Relaxed structures from a DFT study of perovskite SrTiO3 with 1 Ba for Sr in 4 formula units; (001) film at +2% biaxial strain

They can include metastable forms, forms that only their symmetry keeps from distorting, and reference structures, such as a clean host or a free molecule. Many lattices were held, and may come from another functional. Learned potentials proposed many of the starting structures, and made any amorphous part.

A crystal, started in the perovskite structure (BaSr3Ti4O12), relaxed in PBEsol while clamped as a (001) film:
{"group": "Pmm2", "cell": {"a": 5.652, "b": 7.718, "c": 5.652}, "sites": [["Ba", "1d", 0.5, 0.5, 0.0064], ["O", "1a", 0, 0, 0.9823], ["O", "1b", 0, 0.5, 0.9806], ["O", "1c", 0.5, 0, 0.479], ["O", "1d", 0.5, 0.5, 0.4898], ["O", "4i", 0.2449, 0.2465, 0.2401], ["O", "4i", 0.2517, 0.2455, 0.7362], ["Sr", "1a", 0, 0, 0.5165], ["Sr", "1b", 0, 0.5, 0.5175], ["Sr", "1c", 0.5, 0, 0.0161], ["Ti", "2g", 0, 0.2478, 0.0202], ["Ti", "2h", 0.5, 0.2477, 0.5185]]}

A crystal, started in the perovskite structure (BaSr3Ti4O12), relaxed in PBEsol while clamped as a (001) film:
{"group": "Pm", "cell": {"a": 5.652, "b": 7.715, "c": 5.652, "beta": 90.0}, "sites": [["Ba", "1a", 0.9953, 0, 0.9937], ["O", "1a", 0.5033, 0, 0.0195], ["O", "1a", 0.983, 0, 0.5101], ["O", "1b", 0.0075, 0.5, 0.5211], ["O", "1b", 0.4818, 0.5, 0.0175], ["O", "2c", 0.2445, 0.249, 0.2647], ["O", "2c", 0.2514, 0.2479, 0.7592], ["O", "2c", 0.7409, 0.2589, 0.7606], ["O", "2c", 0.7482, 0.2602, 0.2629], ["Sr", "1a", 0.4965, 0, 0.4827], ["Sr", "1b", 0.4932, 0.5, 0.4836], ["Sr", "1b", 0.9971, 0.5, 0.984], ["Ti", "2c", 0.4954, 0.2522, 0.9798], ["Ti", "2c", 0.9955, 0.2523, 0.4814]]}

A crystal, started in the perovskite structure (BaSr3Ti4O12), relaxed in r2SCAN+rVV10 while clamped as a (001) film:
{"group": "Pmm2", "cell": {"a": 5.661, "b": 7.735, "c": 5.661}, "sites": [["Ba", "1d", 0.5, 0.5, 0.0055], ["O", "1a", 0, 0, 0.984], ["O", "1b", 0, 0.5, 0.9826], ["O", "1c", 0.5, 0, 0.4807], ["O", "1d", 0.5, 0.5, 0.491], ["O", "4i", 0.2442, 0.2462, 0.2407], ["O", "4i", 0.2521, 0.2451, 0.7364], ["Sr", "1a", 0, 0, 0.5138], ["Sr", "1b", 0, 0.5, 0.5149], ["Sr", "1c", 0.5, 0, 0.0135], ["Ti", "2g", 0, 0.2476, 0.0198], ["Ti", "2h", 0.5, 0.2475, 0.5182]]}

A crystal, started in the perovskite structure (BaSr3Ti4O12), relaxed in LDA while clamped as a (001) film:
{"group": "Pm", "cell": {"a": 5.596, "b": 7.648, "c": 5.596, "beta": 90.0}, "sites": [["Ba", "1a", 0.9952, 0, 0.9949], ["O", "1a", 0.5063, 0, 0.0198], ["O", "1a", 0.9778, 0, 0.5084], ["O", "1b", 0.0125, 0.5, 0.5213], ["O", "1b", 0.476, 0.5, 0.0153], ["O", "2c", 0.2459, 0.2475, 0.2634], ["O", "2c", 0.2512, 0.2451, 0.7568], ["O", "2c", 0.742, 0.2607, 0.7589], ["O", "2c", 0.7479, 0.2633, 0.2605], ["Sr", "1a", 0.4963, 0, 0.4852], ["Sr", "1b", 0.4925, 0.5, 0.4858], ["Sr", "1b", 0.9973, 0.5, 0.9862], ["Ti", "2c", 0.4954, 0.2522, 0.9826], ["Ti", "2c", 0.9954, 0.2524, 0.484]]}
